Relaxed structures: Im-3m Nb(110) on P41212 TeO2(101)

12 cells of Nb(110) on 2 of TeO2(101), with [1-10] along [10-1]; the film is strained by −3.4% and −3.7% in the plane and +5.7% along its normal. The learned potential PET-MAD placed the film on the substrate, for up to three pairs of terminations. DFT then relaxed up to 6 Å on each side of the interface, with the rest of the substrate held and the rest of the film rigid, and the same atoms of each slab alone.

The interface (Nb60O80Te40), relaxed in r2SCAN+rVV10:
180
Lattice="0 8.9761 0 -9.5518 0 0 0 0 44.8" pbc="T T F"
O -5.684 0.232 7.022
O -0.908 0.232 7.022
Te -4.819 7.467 7.124
Te -0.043 7.467 7.124
O -8.831 5.413 7.265
O -4.055 5.413 7.265
O -5.524 2.971 7.523
O -0.748 2.971 7.523
Te -6.876 1.696 7.853
Te -2.1 1.696 7.853
O -6.179 6.709 8.202
O -1.404 6.709 8.202
O -8.517 8.15 8.611
O -3.741 8.15 8.611
Te -9.382 4.393 8.747
Te -4.606 4.393 8.747
O -7.988 3.124 9.003
O -3.212 3.124 9.003
O -6.44 1.051 9.591
O -1.664 1.051 9.591
O -7.931 5.573 9.895
O -3.155 5.573 9.895
Te -7.28 7.318 9.885
Te -2.504 7.318 9.885
Te -4.866 1.395 11.034
Te -0.091 1.395 11.034
O -5.422 3.183 11.246
O -0.646 3.183 11.246
O -8.893 7.744 11.195
O -4.117 7.744 11.195
O -5.924 5.796 11.753
O -1.148 5.796 11.753
Te -7.055 4.29 12.055
Te -2.279 4.29 12.055
O -6.008 0.507 12.259
O -1.233 0.507 12.259
O -8.396 1.86 12.678
O -3.62 1.86 12.678
Te -9.443 7.053 12.882
Te -4.667 7.053 12.882
O -8.319 5.567 13.169
O -3.543 5.567 13.169
O -7.82 8.14 13.692
O -3.044 8.14 13.692
O -6.507 3.693 13.757
O -1.731 3.693 13.757
Te -7.273 0.957 13.893
Te -2.497 0.957 13.893
Te -4.885 3.952 15.088
Te -0.109 3.952 15.088
O -8.895 1.215 15.223
O -4.119 1.215 15.223
O -5.432 5.744 15.289
O -0.656 5.744 15.289
O -5.931 8.317 15.812
O -1.155 8.317 15.812
Te -7.055 6.831 16.099
Te -2.279 6.831 16.099
O -6.008 3.049 16.302
O -1.233 3.049 16.302
O -8.396 4.401 16.722
O -3.62 4.401 16.722
Te -9.443 0.618 16.925
Te -4.667 0.618 16.925
O -8.319 8.109 17.212
O -3.543 8.109 17.212
O -7.82 1.705 17.736
O -3.044 1.705 17.736
O -6.507 6.234 17.801
O -1.731 6.234 17.801
Te -7.273 3.498 17.936
Te -2.497 3.498 17.936
Te -4.885 6.493 19.132
Te -0.109 6.493 19.132
O -8.895 3.756 19.267
O -4.119 3.756 19.267
O -5.432 8.285 19.332
O -0.656 8.285 19.332
O -5.931 1.882 19.856
O -1.155 1.882 19.856
Te -7.055 0.396 20.143
Te -2.279 0.396 20.143
O -6.008 5.59 20.346
O -1.233 5.59 20.346
O -8.396 6.942 20.766
O -3.62 6.942 20.766
Te -9.354 3.179 21.01
Te -4.727 3.209 20.963
O -8.343 1.624 21.281
O -3.618 1.679 21.292
O -7.756 4.225 21.675
O -3.061 4.249 21.794
O -6.471 8.698 21.791
O -1.755 8.836 21.919
Te -7.268 6.027 22.009
Te -2.486 6.02 21.996
Te -4.785 0.243 23.003
O -5.8 1.878 23.021
Te -0.32 8.899 23.332
O -8.71 6.092 23.48
O -3.877 6.34 23.504
O -5.851 4.507 23.752
O -0.778 1.677 24
O -3.62 1.182 24.336
O -5.884 8.254 24.296
Te -6.963 2.732 24.427
Te -2.374 2.809 24.388
O -1.123 4.439 24.451
O -1.262 7.87 24.475
Te -4.859 5.594 24.947
Te -9.312 5.599 25.276
Te -7.311 0.021 25.524
O -3.683 4.215 25.63
O -7.328 6.053 26.023
O -8.722 3.885 26.152
Te -3.786 8.549 26.332
O -2.181 2.425 26.475
O -8.821 1.17 27.01
O -5.595 2.744 27.158
O -2.395 6.034 27.176
Nb -2.578 4.095 27.63
Nb -7.219 6.321 27.939
Nb -7.196 1.926 28.035
Nb -4.071 1.806 28.063
Nb -0.878 1.823 28.085
Nb -8.874 4.097 28.134
Nb -8.781 8.496 28.3
Nb -5.724 8.626 28.304
Nb -5.542 4.316 28.429
Nb -0.792 6.282 28.371
Nb -4.019 6.464 28.393
Nb -2.23 8.537 28.503
Nb -8.784 1.946 30.619
Nb -5.61 1.942 30.625
Nb -2.424 1.909 30.62
Nb -3.982 4.139 30.629
Nb -0.886 4.098 30.606
Nb -7.217 4.138 30.667
Nb -8.756 6.344 30.681
Nb -5.629 6.393 30.715
Nb -0.775 8.635 30.748
Nb -7.206 8.661 30.665
Nb -3.999 8.687 30.694
Nb -2.427 6.373 30.752
Nb -7.197 1.911 33.134
Nb -4.013 1.911 33.134
Nb -0.829 1.911 33.134
Nb -8.789 4.156 33.134
Nb -5.605 4.156 33.134
Nb -2.421 4.156 33.134
Nb -7.197 6.4 33.134
Nb -4.013 6.4 33.134
Nb -0.829 6.4 33.134
Nb -8.789 8.644 33.134
Nb -5.605 8.644 33.134
Nb -2.421 8.644 33.134
Nb -8.791 1.913 35.59
Nb -5.607 1.913 35.59
Nb -2.423 1.913 35.59
Nb -7.199 4.157 35.59
Nb -4.015 4.157 35.59
Nb -0.831 4.157 35.59
Nb -8.791 6.401 35.59
Nb -5.607 6.401 35.59
Nb -2.423 6.401 35.59
Nb -7.199 8.645 35.59
Nb -4.015 8.645 35.59
Nb -0.831 8.645 35.59
Nb -7.205 1.911 37.928
Nb -4.021 1.911 37.928
Nb -0.837 1.911 37.928
Nb -8.797 4.155 37.928
Nb -5.613 4.155 37.928
Nb -2.429 4.155 37.928
Nb -7.205 6.399 37.928
Nb -4.021 6.399 37.928
Nb -0.837 6.399 37.928
Nb -8.797 8.643 37.928
Nb -5.613 8.643 37.928
Nb -2.429 8.643 37.928

The strained slab of Im-3m Nb(110) alone (Nb60), relaxed in r2SCAN+rVV10:
60
Lattice="0 8.9761 0 -9.5518 0 0 0 0 23.04" pbc="T T F"
Nb -7.212 1.959 6.699
Nb -4.027 1.958 6.698
Nb -0.843 1.958 6.698
Nb -8.803 4.202 6.699
Nb -5.62 4.202 6.699
Nb -2.436 4.203 6.699
Nb -7.212 6.446 6.699
Nb -4.029 6.447 6.698
Nb -0.844 6.447 6.699
Nb -8.804 8.691 6.7
Nb -5.619 8.69 6.7
Nb -2.436 8.691 6.699
Nb -8.8 1.958 9.062
Nb -5.616 1.957 9.062
Nb -2.432 1.958 9.062
Nb -7.208 4.202 9.063
Nb -4.024 4.202 9.062
Nb -0.841 4.202 9.062
Nb -8.801 6.446 9.062
Nb -5.617 6.446 9.063
Nb -2.433 6.446 9.062
Nb -7.208 8.69 9.062
Nb -4.024 8.69 9.063
Nb -0.841 8.69 9.063
Nb -7.205 1.958 11.52
Nb -4.021 1.958 11.52
Nb -0.837 1.958 11.52
Nb -8.797 4.202 11.52
Nb -5.613 4.202 11.52
Nb -2.429 4.202 11.52
Nb -7.205 6.446 11.52
Nb -4.021 6.446 11.52
Nb -0.837 6.446 11.52
Nb -8.797 8.69 11.52
Nb -5.613 8.69 11.52
Nb -2.429 8.69 11.52
Nb -8.799 1.959 13.977
Nb -5.615 1.959 13.977
Nb -2.432 1.959 13.977
Nb -7.207 4.203 13.977
Nb -4.024 4.203 13.977
Nb -0.839 4.203 13.977
Nb -8.799 6.447 13.977
Nb -5.615 6.447 13.977
Nb -2.432 6.447 13.977
Nb -7.207 8.691 13.977
Nb -4.024 8.691 13.977
Nb -0.839 8.691 13.977
Nb -7.213 1.957 16.314
Nb -4.029 1.957 16.314
Nb -0.845 1.957 16.314
Nb -8.805 4.201 16.314
Nb -5.621 4.201 16.314
Nb -2.437 4.201 16.314
Nb -7.213 6.445 16.314
Nb -4.029 6.445 16.314
Nb -0.845 6.445 16.314
Nb -8.805 8.689 16.314
Nb -5.621 8.689 16.314
Nb -2.437 8.689 16.314
